Relaxed crystal structures

Si2SeS3 (Cccm), relaxed in r2SCAN+rVV10:
{"group": "Cccm", "cell": {"a": 11.149, "b": 19.402, "c": 5.586}, "sites": [["Si", "4a", 0, 0, 0.25], ["Si", "4b", 0, 0.5, 0.25], ["Si", "8k", 0.25, 0.25, 0.2501], ["Se", "8l", 0.1153, 0.064, 0], ["S", "8l", 0.1026, 0.5588, 0], ["S", "8l", 0.141, 0.305, 0], ["S", "8l", 0.15, 0.8104, 0]]}

Si3Se2S4 (Ibam), relaxed in r2SCAN+rVV10:
{"group": "Ibam", "cell": {"a": 16.888, "b": 9.699, "c": 5.609}, "sites": [["Si", "4a", 0, 0, 0.25], ["Si", "8f", 0.3313, 0, 0.25], ["Se", "8j", 0.0756, 0.1284, 0], ["S", "8j", 0.4002, 0.1153, 0], ["S", "8j", 0.2625, 0.8843, 0]]}

Si5Se2S8 (Ibam), relaxed in r2SCAN+rVV10:
{"group": "Ibam", "cell": {"a": 27.914, "b": 9.643, "c": 5.573}, "sites": [["Si", "4a", 0, 0, 0.25], ["Si", "8f", 0.2008, 0, 0.25], ["Si", "8f", 0.3976, 0, 0.25], ["Se", "8j", 0.046, 0.1291, 0], ["S", "8j", 0.2422, 0.1173, 0], ["S", "8j", 0.1594, 0.8825, 0], ["S", "8j", 0.4395, 0.1158, 0], ["S", "8j", 0.3557, 0.8839, 0]]}

Si7Se4S10 (Ibam), relaxed in r2SCAN+rVV10:
{"group": "Ibam", "cell": {"a": 39.297, "b": 9.678, "c": 5.596}, "sites": [["Si", "4a", 0, 0, 0.25], ["Si", "8f", 0.1423, 0, 0.25], ["Si", "8f", 0.285, 0, 0.25], ["Si", "8f", 0.4301, 0, 0.25], ["S", "8j", 0.0293, 0.1171, 0], ["Se", "8j", 0.1749, 0.1286, 0], ["Se", "8j", 0.1098, 0.8714, 0], ["S", "8j", 0.3146, 0.1156, 0], ["S", "8j", 0.2554, 0.884, 0], ["S", "8j", 0.4598, 0.1157, 0], ["S", "8j", 0.4004, 0.8846, 0]]}

Si4SeS7 (Cccm), relaxed in r2SCAN+rVV10:
{"group": "Cccm", "cell": {"a": 22.293, "b": 19.172, "c": 5.555}, "sites": [["Si", "4a", 0, 0, 0.25], ["Si", "4b", 0, 0.5, 0.25], ["Si", "8g", 0.2491, 0, 0.25], ["Si", "16m", 0.126, 0.2531, 0.2501], ["Se", "8l", 0.0575, 0.0652, 0], ["S", "8l", 0.0524, 0.5586, 0], ["S", "8l", 0.3012, 0.0588, 0], ["S", "8l", 0.1972, 0.9409, 0], ["S", "8l", 0.0734, 0.3113, 0], ["S", "8l", 0.1786, 0.1947, 0], ["S", "8l", 0.0739, 0.8057, 0], ["S", "8l", 0.1783, 0.6881, 0]]}

Si3SeS5 (C2/m), relaxed in r2SCAN+rVV10:
{"group": "C2/m", "cell": {"a": 29.41, "b": 5.565, "c": 11.142, "beta": 100.91}, "sites": [["Si", "4g", 0, 0.25, 0], ["Si", "4h", 0, 0.25, 0.5], ["Si", "8j", 0.3317, 0.2499, 0.1681], ["Si", "8j", 0.3318, 0.2501, 0.6637], ["Se", "4i", 0.0432, 0, 0.9065], ["Se", "4i", 0.0431, 0.5, 0.1369], ["S", "4i", 0.0396, 0, 0.4169], ["S", "4i", 0.0395, 0.5, 0.6229], ["S", "4i", 0.3715, 0, 0.0856], ["S", "4i", 0.2919, 0, 0.2504], ["S", "4i", 0.3698, 0.5, 0.294], ["S", "4i", 0.2938, 0.5, 0.0423], ["S", "4i", 0.3698, 0, 0.5757], ["S", "4i", 0.294, 0, 0.7519], ["S", "4i", 0.3715, 0.5, 0.7861], ["S", "4i", 0.2922, 0.5, 0.5412]]}
